Relaxed structures from a DFT study of gaseous SiH3(NH2); name: aminosilane

They can include metastable forms and fragments. An ion may have rearranged or come apart. Learned potentials proposed many of the starting structures.

The neutral form of SiH3(NH2) (5 H, 1 N and 1 Si atoms, singlet), relaxed in ωB97X-D3(BJ):
7
pbc="F F F"
Si -0.547 0.212 -0.31
H -1.015 -0.789 -1.299
H -0.309 1.522 -0.964
H -1.643 0.403 0.683
N 0.953 -0.34 0.337
H 1.521 0.282 0.89
H 1.04 -1.29 0.663

The cation of SiH3(NH2) (5 H, 1 N and 1 Si atoms, charge +1, doublet), relaxed in ωB97X-D3(BJ):
7
pbc="F F F"
Si -0.701 0.379 -0.218
H -0.952 -0.436 -1.43
H -0.3 1.768 -0.477
H -1.617 0.123 0.9
N 0.868 -0.431 0.316
H 0.905 -1.258 0.918
H 1.796 -0.145 -0.009
